Relaxed point defects in Al2N3H3 (P21)

Each is one defect in a periodic cell, named by the atoms that it adds and removes. Nearby atoms may have rearranged, and its site needn't be the most stable one. Unless it was free, the lattice is the bulk crystal's, which may come from another functional.

One N vacancy (Al24H36N35, charge -1), loosely relaxed in r2SCAN+rVV10:
95
Lattice="0 -10.059 0 0.9215 -5.0295 -8.956 9.3826 -5.0295 -0.127" pbc="T T T"
Al 7.164 -15.06 -8.178
Al 7.185 -10.03 -8.16
Al 3.987 -15.084 -8.117
N 0.914 -13.178 -8.053
N 4.051 -13.173 -8.068
N 7.186 -13.175 -8.124
Al 0.916 -10.021 -8.108
Al 4.049 -10.018 -8.138
N 0.916 -8.152 -8.06
N 4.075 -8.147 -8.097
N 7.188 -8.143 -8.129
Al 0.963 -5.028 -8.083
N 8.746 -15.711 -7.369
N 8.749 -10.684 -7.36
N 2.479 -5.679 -7.379
N 5.615 -15.708 -7.33
N 2.492 -10.664 -7.32
N 5.62 -10.688 -7.321
Al 8.77 -17.624 -7.234
Al 2.486 -12.579 -7.154
Al 5.628 -12.606 -7.183
Al 8.773 -12.592 -7.236
Al 5.631 -7.552 -7.196
Al 2.507 -7.485 -7.168
H 5.604 -15.293 -6.385
H 8.75 -15.326 -6.413
H 2.478 -10.286 -6.362
H 5.619 -10.303 -6.366
H 8.793 -10.312 -6.401
H 2.448 -12.719 -5.57
H 3.14 -4.887 -5.61
N 5.721 -13.191 -5.456
N 8.846 -13.151 -5.489
N 2.601 -8.179 -5.453
N 5.745 -8.148 -5.463
N 8.866 -8.112 -5.478
H 9.774 -13.449 -5.186
H 3.542 -8.446 -5.161
H 6.688 -8.418 -5.179
H 9.831 -8.274 -5.182
H 6.667 -13.334 -5.104
H 3.352 -4.421 -5.046
H 5.218 -12.62 -4.775
H 8.525 -12.456 -4.809
H 5.406 -7.494 -4.751
H 8.493 -7.42 -4.819
H 2.244 -7.545 -4.734
H 8.034 -14.988 -4.366
H 8.032 -9.939 -4.366
H 1.815 -9.986 -4.292
H 4.905 -9.992 -4.341
H 1.875 -5.285 -4.333
H 4.977 -5.077 -4.258
H 6.752 -10.907 -3.993
H 6.75 -5.884 -3.992
H 0.524 -10.935 -3.916
H 3.616 -10.929 -3.926
H 3.744 -6.046 -3.872
H 0.439 -5.91 -3.839
N 7.684 -15.67 -3.688
N 7.684 -10.624 -3.687
N 1.423 -10.601 -3.577
N 4.556 -10.648 -3.637
N 4.663 -5.747 -3.551
N 1.394 -5.705 -3.543
H 7.78 -12.807 -2.77
H 7.782 -7.777 -2.761
H 4.661 -12.827 -2.72
H 4.678 -7.758 -2.688
H 1.551 -2.741 -2.682
H 1.533 -7.756 -2.64
Al 7.772 -15.108 -1.944
Al 4.646 -10.074 -1.898
Al 7.772 -10.074 -1.938
Al 4.661 -5.065 -1.854
N 4.663 -13.212 -1.764
N 7.783 -13.193 -1.815
Al 1.514 -10.074 -1.839
N 7.79 -8.164 -1.807
Al 1.523 -5.049 -1.846
N 1.537 -8.166 -1.693
N 4.666 -8.167 -1.742
N 1.541 -3.135 -1.727
N 9.326 -5.624 -1.065
Al 9.358 -12.55 -0.985
N 3.117 -10.651 -0.977
N 6.228 -10.661 -0.998
N 9.347 -10.661 -1.048
Al 9.369 -7.498 -0.987
N 6.238 -5.63 -0.969
Al 6.234 -12.546 -0.945
Al 3.106 -7.524 -0.878
Al 6.242 -7.514 -0.934
N 3.101 -5.635 -0.948
Al 3.109 -2.469 -0.898

One N vacancy (Al24H36N35, atomic moments summing to 0.4 μB), loosely relaxed in r2SCAN+rVV10:
95
Lattice="0 -10.059 0 0.9215 -5.0295 -8.956 9.3826 -5.0295 -0.127" pbc="T T T"
Al 4.059 -15.066 -8.156
Al 7.182 -15.07 -8.195
Al 4.061 -10.041 -8.156
Al 7.185 -10.043 -8.19
N 0.922 -13.189 -8.089
N 4.066 -13.181 -8.122
N 7.192 -13.185 -8.147
Al 0.926 -10.042 -8.115
N 0.935 -8.157 -8.059
N 4.07 -8.157 -8.099
N 7.198 -8.158 -8.136
Al 0.923 -5.012 -8.117
N 8.758 -15.72 -7.379
N 8.759 -10.694 -7.374
N 5.628 -15.722 -7.337
N 2.505 -10.688 -7.297
N 5.63 -10.695 -7.336
N 2.501 -5.666 -7.299
Al 8.779 -17.631 -7.248
Al 2.501 -12.608 -7.175
Al 5.637 -12.608 -7.209
Al 8.768 -12.606 -7.245
Al 2.516 -7.584 -7.167
Al 5.647 -7.571 -7.199
H 5.63 -15.313 -6.39
H 8.763 -15.34 -6.422
H 5.626 -10.316 -6.378
H 8.767 -10.312 -6.417
H 2.497 -10.3 -6.343
H 2.531 -5.308 -6.335
N 5.699 -13.213 -5.485
N 8.842 -13.16 -5.5
N 5.733 -8.139 -5.457
N 8.885 -8.123 -5.496
N 2.606 -8.134 -5.423
H 9.768 -13.455 -5.187
H 6.645 -13.403 -5.152
H 6.664 -8.423 -5.15
H 9.847 -8.292 -5.191
H 3.542 -8.395 -5.11
H 5.256 -12.6 -4.797
H 8.508 -12.469 -4.821
H 5.397 -7.455 -4.773
H 8.506 -7.438 -4.831
H 2.228 -7.482 -4.731
H 8.043 -15.008 -4.375
H 8.036 -9.95 -4.379
H 2.813 -13.046 -4.27
H 1.807 -9.992 -4.303
H 4.905 -9.984 -4.337
H 1.803 -5.025 -4.313
H 4.91 -4.964 -4.35
H 3.366 -13.52 -4.071
H 6.763 -10.927 -4.007
H 6.752 -5.885 -3.991
H 0.524 -10.951 -3.931
H 3.621 -10.936 -3.94
H 0.471 -5.88 -3.898
H 3.657 -5.949 -3.946
N 7.695 -15.691 -3.695
N 7.697 -10.642 -3.703
N 4.561 -10.66 -3.649
N 1.442 -10.648 -3.608
N 1.419 -5.642 -3.601
N 4.581 -5.635 -3.647
H 7.774 -12.833 -2.791
H 7.797 -7.79 -2.775
H 4.68 -12.805 -2.709
H 1.539 -7.802 -2.703
H 4.683 -7.804 -2.741
H 1.548 -2.743 -2.674
Al 7.783 -15.122 -1.954
Al 7.775 -10.087 -1.956
Al 1.525 -10.091 -1.872
Al 4.653 -10.091 -1.91
Al 4.661 -5.057 -1.906
Al 1.527 -5.05 -1.864
N 4.68 -13.206 -1.76
N 7.793 -13.208 -1.832
N 4.673 -8.178 -1.781
N 7.797 -8.177 -1.819
N 1.544 -8.178 -1.744
N 1.539 -3.144 -1.724
N 9.358 -10.668 -1.059
N 9.36 -5.643 -1.054
Al 6.25 -12.556 -0.952
Al 9.369 -12.554 -1.025
N 3.104 -10.669 -0.967
N 6.233 -10.671 -1.009
Al 6.244 -7.525 -0.961
Al 9.368 -7.526 -1
N 3.107 -5.637 -0.974
N 6.236 -5.639 -1.005
Al 3.116 -7.522 -0.934
Al 3.119 -2.495 -0.914
